Relaxed structures: I4/mcm BaTe2(112) on R3m InSe(0001)

2 cells of BaTe2(112) on 10 of InSe(0001), with [11-1] along [10-10]; the film is strained by +2.8% and −1.3% in the plane and −0.4% along its normal. The learned potential PET-MAD placed the film on the substrate, for up to three pairs of terminations. DFT then relaxed up to 6 Å on each side of the interface, with the rest of the substrate held and the rest of the film rigid, and the same atoms of each slab alone.

The interface (28 Ba, 60 In, 60 Se and 56 Te atoms), relaxed in r2SCAN+rVV10:
204
Lattice="0 6.9663 0 -20.11 0 0 0 0 60.48" pbc="T T F"
Se -20.105 0.006 7.006
Se -16.083 0.006 7.006
Se -12.061 0.006 7.006
Se -8.039 0.006 7.006
Se -4.017 0.006 7.006
Se -18.094 3.489 7.006
Se -14.072 3.489 7.006
Se -10.05 3.489 7.006
Se -6.028 3.489 7.006
Se -2.006 3.489 7.006
In -20.105 2.328 8.279
In -16.083 2.328 8.279
In -12.061 2.328 8.279
In -8.039 2.328 8.279
In -4.017 2.328 8.279
In -18.094 5.812 8.279
In -14.072 5.812 8.279
In -10.05 5.812 8.279
In -6.028 5.812 8.279
In -2.006 5.812 8.279
In -16.088 2.322 11.075
In -12.066 2.322 11.075
In -8.044 2.322 11.075
In -4.022 2.322 11.075
In 0 2.322 11.075
In -18.099 5.805 11.075
In -14.077 5.805 11.075
In -10.055 5.805 11.075
In -6.033 5.805 11.075
In -2.011 5.805 11.075
Se -16.088 0 12.345
Se -12.066 0 12.345
Se -8.044 0 12.345
Se -4.022 0 12.345
Se 0 0 12.345
Se -18.099 3.483 12.345
Se -14.077 3.483 12.345
Se -10.055 3.483 12.345
Se -6.033 3.483 12.345
Se -2.011 3.483 12.345
Se -16.088 2.322 15.449
Se -12.066 2.322 15.449
Se -8.044 2.322 15.449
Se -4.022 2.322 15.449
Se 0 2.322 15.449
Se -18.099 5.805 15.449
Se -14.077 5.805 15.449
Se -10.055 5.805 15.449
Se -6.033 5.805 15.449
Se -2.011 5.805 15.449
In -18.099 1.161 16.719
In -14.077 1.161 16.719
In -10.055 1.161 16.719
In -6.033 1.161 16.719
In -2.011 1.161 16.719
In -16.088 4.644 16.719
In -12.066 4.644 16.719
In -8.044 4.644 16.719
In -4.022 4.644 16.719
In 0 4.644 16.719
In -18.099 1.161 19.507
In -14.077 1.161 19.507
In -10.055 1.161 19.507
In -6.033 1.161 19.507
In -2.011 1.161 19.507
In -16.088 4.644 19.507
In -12.066 4.644 19.507
In -8.044 4.644 19.507
In -4.022 4.644 19.507
In 0 4.644 19.507
Se -16.088 2.322 20.777
Se -12.066 2.322 20.777
Se -8.044 2.322 20.777
Se -4.022 2.322 20.777
Se 0 2.322 20.777
Se -18.099 5.805 20.777
Se -14.077 5.805 20.777
Se -10.055 5.805 20.777
Se -6.033 5.805 20.777
Se -2.011 5.805 20.777
Se -18.099 1.161 23.882
Se -14.077 1.161 23.882
Se -10.055 1.161 23.882
Se -6.033 1.161 23.882
Se -2.011 1.161 23.882
Se -16.088 4.644 23.882
Se -12.066 4.644 23.882
Se -8.044 4.644 23.882
Se -4.022 4.644 23.882
Se 0 4.644 23.882
In -16.095 0.003 25.122
In -12.066 0.003 25.138
In -8.038 0.003 25.123
In -20.101 6.963 25.11
In -4.031 6.964 25.111
In -18.102 3.482 25.178
In -14.075 3.483 25.173
In -10.057 3.483 25.172
In -6.03 3.482 25.177
In -2.011 3.488 25.175
In -20.069 6.867 27.858
In -16.117 6.928 27.88
In -12.067 6.918 27.911
In -8.019 6.932 27.883
In -4.063 6.869 27.86
In -18.111 3.474 28.005
In -14.074 3.491 27.996
In -10.059 3.494 27.994
In -6.022 3.48 28.003
In -2.012 3.477 27.987
Se -2.01 1.042 29.06
Se -18.115 1.103 29.225
Se -14.106 1.103 29.175
Se -10.031 1.109 29.177
Se -6.018 1.107 29.221
Se -16.091 4.668 29.243
Se -8.044 4.67 29.242
Se -4.015 4.638 29.273
Se -0.007 4.636 29.273
Se -12.067 4.659 29.281
Te -2.063 2.487 31.899
Te -12.127 2.157 31.968
Ba -19.619 0.133 32.504
Ba -4.603 0.116 32.518
Te -15.643 3.08 32.499
Te -8.57 3.12 32.515
Te -18.407 3.502 32.541
Te -5.799 3.482 32.521
Ba -14.644 6.679 32.523
Ba -9.588 6.707 32.521
Te -12.105 4.439 33.545
Te -2.047 4.748 33.497
Te -17.212 6.204 34.889
Te -7.035 6.207 34.892
Te -13.519 0.28 35.849
Te -10.721 0.268 35.836
Te -0.663 0.409 35.839
Ba -19.676 3.846 35.845
Ba -14.664 3.75 35.838
Ba -4.556 3.859 35.832
Te -3.457 0.425 35.857
Ba -9.572 3.745 35.851
Te -17.135 1.353 36.74
Te -7.08 1.353 36.74
Te -12.131 3.168 38.278
Te -2.076 3.168 38.278
Ba -19.665 0.737 39.173
Ba -9.61 0.737 39.173
Ba -14.627 0.755 39.191
Ba -4.572 0.755 39.191
Te -18.541 4.2 39.191
Te -8.486 4.2 39.191
Te -15.761 4.265 39.17
Te -5.706 4.265 39.17
Te -12.108 5.289 40.087
Te -2.053 5.289 40.087
Te -17.158 0.139 41.625
Te -7.103 0.139 41.625
Te -13.513 1.171 42.538
Te -10.733 1.235 42.517
Te -3.458 1.171 42.538
Te -0.678 1.235 42.517
Ba -19.655 4.691 42.538
Ba -14.638 4.673 42.52
Ba -9.6 4.691 42.538
Ba -4.583 4.673 42.52
Te -17.135 2.26 43.435
Te -7.08 2.26 43.435
Te -12.131 4.075 44.972
Te -2.076 4.075 44.972
Ba -19.665 1.644 45.867
Ba -9.61 1.644 45.867
Ba -14.627 1.662 45.885
Ba -4.572 1.662 45.885
Te -18.541 5.107 45.885
Te -8.486 5.107 45.885
Te -15.761 5.172 45.864
Te -5.706 5.172 45.864
Te -12.108 6.196 46.782
Te -2.053 6.196 46.782
Te -17.158 1.046 48.319
Te -7.103 1.046 48.319
Te -13.513 2.108 49.207
Te -10.736 2.102 49.193
Te -3.458 2.108 49.207
Te -0.681 2.102 49.193
Ba -19.654 5.577 49.237
Ba -14.647 5.586 49.232
Ba -9.599 5.577 49.237
Ba -4.592 5.586 49.232
Te -17.151 3.157 50.15
Te -7.096 3.157 50.15
Te -12.122 4.968 51.724
Te -2.067 4.968 51.724
Ba -19.706 2.417 52.446
Ba -9.651 2.417 52.446
Ba -14.598 2.425 52.454
Ba -4.543 2.425 52.454
Te -18.554 5.949 52.616
Te -8.499 5.949 52.616
Te -15.754 5.963 52.615
Te -5.699 5.963 52.615
Te -12.123 0.176 53.458
Te -2.068 0.176 53.458

The strained slab of I4/mcm BaTe2(112) alone (28 Ba and 56 Te atoms), relaxed in r2SCAN+rVV10:
84
Lattice="0 6.9663 0 -20.11 0 0 0 0 35.84" pbc="T T F"
Te -12.137 2.103 7.07
Te -2.081 2.107 7.057
Te -15.735 3.276 7.851
Te -8.483 3.34 7.892
Te -5.683 3.291 7.858
Te -18.535 3.355 7.898
Ba -14.626 6.826 8.005
Ba -4.57 6.837 8.004
Ba -19.664 6.881 7.992
Ba -9.61 6.869 7.994
Te -12.1 4.335 8.745
Te -2.044 4.336 8.736
Te -17.17 6.113 10.326
Te -7.108 6.113 10.325
Ba -19.665 3.69 11.219
Ba -14.636 3.698 11.195
Ba -9.607 3.688 11.217
Ba -4.578 3.701 11.196
Te -13.519 0.22 11.273
Te -10.732 0.197 11.253
Te -3.464 0.221 11.272
Te -0.677 0.198 11.252
Te -17.137 1.272 12.143
Te -7.082 1.272 12.143
Te -12.133 3.088 13.68
Te -2.078 3.088 13.68
Ba -19.667 0.656 14.575
Ba -14.629 0.674 14.594
Ba -9.612 0.656 14.575
Ba -4.574 0.674 14.594
Te -18.543 4.119 14.594
Te -8.488 4.119 14.594
Te -15.762 4.184 14.573
Te -5.707 4.184 14.573
Te -12.11 5.208 15.49
Te -2.055 5.208 15.49
Te -17.16 0.058 17.027
Te -7.105 0.058 17.027
Te -13.515 1.09 17.941
Te -3.46 1.09 17.941
Te -10.735 1.154 17.92
Te -0.68 1.154 17.92
Ba -19.657 4.611 17.941
Ba -14.64 4.592 17.922
Ba -9.602 4.611 17.941
Ba -4.585 4.592 17.922
Te -17.137 2.179 18.837
Te -7.082 2.179 18.837
Te -12.133 3.994 20.374
Te -2.078 3.994 20.374
Ba -19.667 1.563 21.269
Ba -14.629 1.581 21.288
Ba -9.612 1.563 21.269
Ba -4.574 1.581 21.288
Te -18.543 5.026 21.288
Te -8.488 5.026 21.288
Te -15.762 5.091 21.267
Te -5.707 5.091 21.267
Te -12.11 6.115 22.184
Te -2.055 6.115 22.184
Te -17.16 0.965 23.721
Te -7.105 0.965 23.721
Te -13.515 2.027 24.61
Te -10.738 2.021 24.596
Te -3.46 2.027 24.61
Te -0.683 2.021 24.596
Ba -19.656 5.496 24.639
Ba -14.649 5.505 24.635
Ba -9.601 5.496 24.639
Ba -4.594 5.505 24.635
Te -17.153 3.076 25.553
Te -7.098 3.076 25.553
Te -12.124 4.888 27.127
Te -2.069 4.888 27.127
Ba -19.708 2.336 27.849
Ba -9.653 2.336 27.849
Ba -14.6 2.344 27.857
Ba -4.545 2.344 27.857
Te -18.556 5.868 28.019
Te -15.756 5.882 28.017
Te -8.501 5.868 28.019
Te -5.701 5.882 28.017
Te -12.125 0.095 28.86
Te -2.07 0.095 28.86
